Relaxed surfaces of AuRa2ScO4 (P4/mmm)

Miller indices refer to the conventional cell with roughly a = 4.2 Å, c = 8.4 Å. A slab's termination, or an adsorbate's site, needn't be the most stable one. Unless it was free, the lattice is the bulk crystal's, which may come from another functional.

A (110) slab (4 Au, 16 O, 8 Ra and 4 Sc atoms), relaxed in r2SCAN:
32
Lattice="5.9343 0 0 0 8.3514 0 0 0 27.7887" pbc="T T F"
O 4.757 4.176 8.41
Ra 5.905 2.182 9.441
Ra 5.905 6.17 9.441
Au 2.942 0 9.534
Sc 3.159 4.176 9.548
O 2.921 2.02 9.567
O 2.921 6.332 9.567
O 1.276 4.176 10.688
O 4.271 4.176 11.168
Au 5.916 0 12.382
O 5.916 2.001 12.363
Ra 2.947 2.199 12.436
Sc 0.013 4.176 12.402
Ra 2.947 6.153 12.436
O 5.916 6.351 12.363
O 1.59 4.176 13.758
O 4.557 4.176 14.031
Au 2.948 0 15.407
O 2.949 2.001 15.426
Ra 5.914 2.199 15.352
Sc 2.981 4.176 15.387
Ra 5.914 6.153 15.352
O 2.949 6.351 15.426
O 1.304 4.176 16.621
O 4.243 4.176 17.101
O 5.889 2.02 18.222
Sc 0.192 4.176 18.241
O 5.889 6.332 18.222
Au 5.909 0 18.254
Ra 2.938 2.182 18.347
Ra 2.938 6.17 18.347
O 1.79 4.176 19.378

A (110) slab (4 Au, 16 O, 8 Ra and 4 Sc atoms), relaxed in r2SCAN with the first 16 atoms held:
32
Lattice="5.9343 0 0 0 8.3514 0 0 0 26.3051" pbc="T T F"
Au 0 0 10.927
O 0 2 10.927
Ra 2.967 2.249 10.927
Sc 0 4.176 10.927
Ra 2.967 6.102 10.927
O 0 6.352 10.927
O 1.484 4.176 12.411
O 4.451 4.176 12.411
Au 2.967 0 13.894
O 2.967 2 13.894
Ra 0 2.249 13.894
Sc 2.967 4.176 13.894
Ra 0 6.102 13.894
O 2.967 6.352 13.894
O 1.484 4.176 15.378
O 4.451 4.176 15.378
O 2.967 2.08 7.818
O 2.967 6.271 7.818
Au 2.967 0 7.852
Ra 0 2.09 8.051
Sc 2.967 4.176 8.057
Ra 0 6.261 8.051
O 1.443 4.176 9.269
O 4.492 4.176 9.269
O 0 1.956 16.645
O 0 6.396 16.645
Au 0 0 16.668
Sc 0 4.176 16.948
Ra 2.967 2.301 17.169
Ra 2.967 6.05 17.169
O 1.556 4.176 18.148
O 4.379 4.176 18.148

A (001) slab (4 Au, 16 O, 8 Ra and 4 Sc atoms), relaxed in r2SCAN with the first 16 atoms held:
32
Lattice="5.9343 0 0 0 5.9343 0 0 0 30.6231" pbc="T T F"
Sc 0 0 12.136
O 1.484 1.484 12.136
O 4.451 1.484 12.136
Sc 2.967 2.967 12.136
O 1.484 4.451 12.136
O 4.451 4.451 12.136
Ra 2.967 0 14.062
Ra 0 2.967 14.062
O 0 0 14.312
O 2.967 2.967 14.312
Au 0 0 16.311
Au 2.967 2.967 16.311
O 0 0 18.311
O 2.967 2.967 18.311
Ra 2.967 0 18.56
Ra 0 2.967 18.56
Au 3.502 3.502 8.076
Au 5.399 5.399 8.076
O 0.128 0.128 9.914
O 2.839 2.839 9.914
Ra 2.909 0.058 10.193
Ra 0.058 2.909 10.193
O 1.484 1.483 20.473
O 4.452 1.484 20.474
O 1.483 4.45 20.474
O 4.45 4.452 20.474
Sc 0 0 20.593
Sc 2.967 2.967 20.593
Ra 2.967 0 22.504
Ra 0 2.967 22.504
O 0.001 0.001 22.621
O 2.967 2.967 22.621

A (101) slab (6 Au, 24 O, 12 Ra and 6 Sc atoms), relaxed in r2SCAN:
48
Lattice="4.1962 0 0 0 18.6926 0 0 0 27.1685" pbc="T T F"
O 2.098 3.488 7.753
Sc 0 3.879 8.071
O 0 5.553 9.019
Ra 2.098 0.977 9.077
Ra 2.098 10.235 9.212
O 0 15.036 9.42
O 0 2.741 9.656
O 0 11.763 9.769
Au 0 7.327 9.906
Au 0 16.864 10.007
Ra 2.098 13.848 10.399
O 0 0.092 10.679
Ra 2.098 4.552 10.702
O 0 9.089 10.823
O 2.098 1.937 11.628
Sc 0 1.862 11.71
O 2.098 11.078 11.729
Sc 0 11.24 11.741
O 0 3.858 12.57
O 0 13.108 12.71
Ra 2.098 17.836 12.722
Ra 2.098 8.498 12.765
O 0 0.952 13.54
Au 0 5.578 13.584
O 0 10.205 13.628
Au 0 14.925 13.584
Ra 2.098 2.659 14.404
Ra 2.098 12.013 14.447
O 0 16.741 14.458
O 0 7.298 14.598
O 2.098 0.079 15.439
Sc 0 18.609 15.428
O 2.098 9.22 15.541
Sc 0 9.295 15.459
O 0 2.068 16.346
Ra 2.098 6.605 16.466
O 0 11.064 16.49
Ra 2.098 16.001 16.77
Au 0 12.986 17.162
Au 0 3.829 17.263
O 0 18.087 17.399
O 0 8.415 17.513
O 0 14.813 17.749
Ra 2.098 0.922 17.956
O 0 5.604 18.15
Ra 2.098 10.18 18.092
Sc 0 7.278 19.097
O 2.098 7.668 19.415

A (100) slab (6 Au, 24 O, 12 Ra and 6 Sc atoms), relaxed in r2SCAN:
48
Lattice="4.1962 0 0 0 16.7028 0 0 0 28.5086" pbc="T T F"
O 0 4.176 7.85
Ra 2.098 2.266 8.101
Ra 2.098 6.085 8.101
O 0 1.989 9.84
O 0 6.363 9.84
O 2.098 4.176 9.932
Sc 0 4.176 10.018
Au 0 8.411 10.033
Au 0 16.643 10.033
Sc 0 12.527 10.229
O 2.098 12.527 10.234
O 0 10.364 10.29
O 0 14.69 10.29
O 0 4.176 12.05
Ra 2.098 10.558 12.099
Ra 2.098 14.496 12.099
Ra 2.098 2.215 12.186
Ra 2.098 6.136 12.186
O 0 12.527 12.239
O 0 1.997 14.097
O 2.098 4.176 14.135
O 0 6.354 14.097
Sc 0 4.176 14.219
Au 0 0 14.254
Au 0 8.351 14.254
Sc 0 12.527 14.29
O 0 10.348 14.411
O 2.098 12.527 14.374
O 0 14.706 14.411
O 0 4.176 16.27
Ra 2.098 10.567 16.322
Ra 2.098 14.487 16.322
Ra 2.098 2.207 16.41
Ra 2.098 6.145 16.41
O 0 12.527 16.459
O 0 2.013 18.218
O 0 6.339 18.218
Sc 0 4.176 18.28
O 2.098 4.176 18.275
Au 0 0.06 18.476
Au 0 8.292 18.476
Sc 0 12.527 18.49
O 2.098 12.527 18.576
O 0 10.34 18.669
O 0 14.714 18.669
Ra 2.098 10.618 20.408
Ra 2.098 14.436 20.408
O 0 12.527 20.658

A (001) slab (8 Au, 32 O, 16 Ra and 8 Sc atoms), relaxed in r2SCAN:
64
Lattice="8.3924 0 0 4.1962 8.3924 0 0 0 32.6228" pbc="T T F"
Au 4.951 0.005 8.089
Au 7.635 0.005 8.089
O 0.282 0.004 9.801
O 3.912 0.004 9.801
O 4.195 4.201 10.048
O 8.391 4.201 10.048
Ra 2.097 2.172 10.067
Ra 6.293 2.337 10.147
Ra 10.489 6.066 10.148
Ra 6.293 6.23 10.067
O 6.293 0.005 11.907
O 2.097 0.004 12.012
Sc 4.214 0.005 12.039
Sc 8.372 0.005 12.039
O 4.205 2.089 12.114
O 8.381 2.089 12.114
Sc 4.195 4.201 12.059
Sc 8.391 4.201 12.059
O 4.185 6.313 12.114
O 8.401 6.313 12.114
O 2.097 4.187 12.199
O 6.293 4.214 12.2
Ra 2.097 2.105 13.993
Ra 6.293 2.116 14.01
Ra 6.293 6.298 13.991
Ra 10.489 6.285 14.012
O 4.224 0.005 14.217
O 8.362 0.005 14.217
O 4.191 4.201 14.391
O 8.395 4.201 14.391
Au 4.201 0.004 16.213
Au 8.385 0.004 16.213
Au 4.201 4.201 16.365
Au 8.385 4.201 16.365
O 0.002 0.005 18.188
O 4.191 0.005 18.188
O 4.224 4.201 18.362
O 8.362 4.201 18.362
Ra 2.097 2.101 18.585
Ra 6.293 2.09 18.569
Ra 6.293 6.313 18.566
Ra 10.489 6.3 18.587
O 2.097 0.018 20.38
O 10.489 8.384 20.378
Sc 4.195 0.005 20.519
Sc 8.391 0.005 20.519
O 4.205 2.117 20.465
O 8.381 2.117 20.465
Sc 4.214 4.201 20.54
Sc 8.372 4.201 20.54
O 4.204 6.285 20.464
O 8.381 6.285 20.464
O 10.489 4.201 20.566
O 6.293 4.201 20.671
Ra 6.293 1.869 22.431
Ra 6.293 6.532 22.431
O 4.195 0.005 22.53
O 8.391 0.005 22.53
Ra 2.097 2.034 22.511
Ra 10.489 6.368 22.512
O 3.912 4.201 22.777
O 8.674 4.201 22.777
Au 4.951 4.201 24.49
Au 7.635 4.201 24.49
